Relaxed structures: Fm-3m Mg2Ge(110) on Fm-3m BaF2(110)

1 cell of Mg2Ge(110) on 1 of BaF2(110), with [1-10] along [1-10]; the film is strained by −2.9% and −2.9% in the plane and +1.5% along its normal. The learned potential PET-MAD placed the film on the substrate, for up to three pairs of terminations. DFT then relaxed up to 6 Å on each side of the interface, with the rest of the substrate held and the rest of the film rigid, and the same atoms of each slab alone.

The interface (9 Ba, 18 F, 10 Ge and 20 Mg atoms), relaxed in r2SCAN+rVV10:
57
Lattice="4.3524 0 0 0 6.1552 0 0 0 56" pbc="T T F"
F 2.176 1.424 7.587
F 2.177 4.73 7.576
Ba 4.351 0 7.664
Ba 2.174 3.079 9.642
F 0 1.529 9.721
F 4.351 4.629 9.72
Ba 4.351 0.001 11.916
F 2.175 1.545 11.883
F 2.177 4.61 11.883
F 0 1.539 14.082
Ba 2.176 3.078 14.082
F 0 4.616 14.082
Ba 0 0 16.258
F 2.176 1.539 16.258
F 2.176 4.616 16.258
F 0 1.539 18.434
Ba 2.176 3.078 18.434
F 0 4.616 18.434
F 2.178 4.628 20.601
Ba 0.001 0.024 20.672
F 2.178 1.589 20.656
F 0.003 4.508 22.716
Ba 2.179 3.168 22.763
F 0.003 1.619 22.904
F 2.18 5.683 23.787
Ba 0.004 6.124 24.91
F 2.181 0.468 26.521
Ge 0.006 3.585 27.454
Mg 2.182 2.067 27.681
Mg 2.182 5.08 27.796
Mg 0.006 2.112 29.895
Mg 0.006 5.133 29.948
Ge 2.182 0.537 29.976
Mg 2.182 2.058 32.236
Ge 0.006 3.609 32.224
Mg 2.183 5.167 32.243
Ge 2.183 0.534 34.514
Mg 0.005 2.086 34.513
Mg 0.007 5.138 34.514
Mg 2.183 2.06 36.789
Ge 0.006 3.612 36.789
Mg 2.182 5.163 36.789
Ge 2.183 0.534 39.065
Mg 0.005 2.086 39.065
Mg 0.007 5.138 39.065
Mg 2.183 2.06 41.341
Ge 0.006 3.612 41.341
Mg 2.182 5.163 41.34
Ge 2.183 0.534 43.616
Mg 0.005 2.086 43.616
Mg 0.007 5.138 43.617
Mg 2.184 2.036 45.916
Ge 0.007 3.611 45.935
Mg 2.185 5.188 45.917
Mg 0.008 1.986 48.109
Mg 0.008 5.24 48.111
Ge 2.186 0.536 48.212

The strained slab of Fm-3m Mg2Ge(110) alone (10 Ge and 20 Mg atoms), relaxed in r2SCAN+rVV10:
30
Lattice="4.3524 0 0 0 6.1552 0 0 0 33.6" pbc="T T F"
Ge 0.013 3.78 6.49
Mg 2.189 2.327 6.612
Mg 2.189 5.233 6.614
Ge 2.189 0.702 8.79
Mg 0.013 2.281 8.813
Mg 0.013 5.279 8.814
Mg 2.188 2.236 11.102
Ge 0.012 3.78 11.123
Mg 2.188 5.324 11.103
Ge 2.187 0.702 13.379
Mg 0.01 2.254 13.379
Mg 0.012 5.306 13.379
Mg 2.188 2.228 15.655
Ge 0.011 3.78 15.655
Mg 2.186 5.331 15.654
Ge 2.187 0.702 17.93
Mg 0.01 2.254 17.93
Mg 0.012 5.306 17.93
Mg 2.188 2.228 20.206
Ge 0.011 3.78 20.206
Mg 2.186 5.331 20.206
Ge 2.187 0.702 22.482
Mg 0.01 2.254 22.481
Mg 0.012 5.306 22.482
Mg 2.189 2.204 24.782
Ge 0.011 3.78 24.801
Mg 2.189 5.356 24.782
Mg 0.012 2.154 26.974
Mg 0.012 5.408 26.977
Ge 2.19 0.704 27.078
